Relaxed crystal structures

Sc4O4Se3 (Amm2), relaxed in r2SCAN:
{"group": "Amm2", "cell": {"a": 8.045, "b": 3.579, "c": 11.667}, "sites": [["Sc", "2a", 0, 0, 0.0092], ["Sc", "2b", 0.5, 0, 0], ["Sc", "4c", 0.2412, 0, 0.3461], ["O", "2a", 0, 0, 0.4235], ["O", "2b", 0.5, 0, 0.4063], ["O", "4c", 0.246, 0, 0.9387], ["Se", "2a", 0, 0, 0.6966], ["Se", "4c", 0.3491, 0, 0.6711]]}

AgScSe2 (R-3m), relaxed in r2SCAN:
{"group": "R-3m", "cell": {"a": 3.93, "c": 19.759}, "sites": [["Ag", "3a", 0, 0, 0], ["Sc", "3b", 0, 0, 0.5], ["Se", "6c", 0, 0, 0.2434]]}

CsScSe2 (R-3m), relaxed in r2SCAN:
{"group": "R-3m", "cell": {"a": 4.045, "c": 24.808}, "sites": [["Cs", "3a", 0, 0, 0], ["Sc", "3b", 0, 0, 0.5], ["Se", "6c", 0, 0, 0.2255]]}

ScRhSe3 (R3c), relaxed in r2SCAN:
{"group": "R3c", "cell": {"a": 6.512, "c": 17.595}, "sites": [["Rh", "6a", 0, 0, 0], ["Sc", "6a", 0, 0, 0.3158], ["Se", "18b", 0.0281, 0.3414, 0.0759]]}

Sc2O2Se (I4/mmm), relaxed in HSEsol:
{"group": "I4/mmm", "cell": {"a": 3.577, "c": 11.21}, "sites": [["Sc", "4e", 0, 0, 0.3393], ["O", "4d", 0, 0.5, 0.25], ["Se", "2a", 0, 0, 0]]}

CuScOSe (P4/nmm), relaxed in r2SCAN:
{"group": "P4/nmm", "origin": 2, "cell": {"a": 3.679, "c": 8.7}, "sites": [["O", "2a", 0.75, 0.25, 0], ["Cu", "2b", 0.75, 0.25, 0.5], ["Sc", "2c", 0.25, 0.25, 0.1149], ["Se", "2c", 0.25, 0.25, 0.6945]]}

Cu2Sc2O2SeS (P4mm), relaxed in r2SCAN:
{"group": "P4mm", "cell": {"a": 3.654, "c": 8.47}, "sites": [["O", "2c", 0.5, 0, 0], ["Cu", "2c", 0.5, 0, 0.4781], ["Sc", "1a", 0, 0, 0.1188], ["Sc", "1b", 0.5, 0.5, 0.8805], ["S", "1b", 0.5, 0.5, 0.3031], ["Se", "1a", 0, 0, 0.6848]]}

LiCuSc2O2Se2 (P-4m2), relaxed in HSEsol:
{"group": "P-4m2", "cell": {"a": 3.671, "c": 8.525}, "sites": [["O", "1a", 0, 0, 0], ["O", "1b", 0.5, 0.5, 0], ["Li", "1c", 0.5, 0.5, 0.5], ["Cu", "1d", 0, 0, 0.5], ["Sc", "2g", 0, 0.5, 0.1144], ["Se", "2g", 0, 0.5, 0.6915]]}

AgScOSe (P4/nmm), relaxed in HSEsol:
{"group": "P4/nmm", "origin": 2, "cell": {"a": 3.745, "c": 9.173}, "sites": [["O", "2a", 0.75, 0.25, 0], ["Ag", "2b", 0.75, 0.25, 0.5], ["Sc", "2c", 0.25, 0.25, 0.1036], ["Se", "2c", 0.25, 0.25, 0.7192]]}

LuCu4Sc3O4Se4 (P4mm), relaxed in r2SCAN:
{"group": "P4mm", "cell": {"a": 5.251, "c": 8.726}, "sites": [["Lu", "1a", 0, 0, 0.127], ["Sc", "1b", 0.5, 0.5, 0.1015], ["Sc", "2c", 0.5, 0, 0.8798], ["O", "4d", 0.2526, 0.2526, -0.0088], ["Se", "2c", 0.5, 0, 0.3028], ["Se", "1a", 0, 0, 0.6879], ["Se", "1b", 0.5, 0.5, 0.6852], ["Cu", "4d", 0.2494, 0.2494, 0.4965]]}
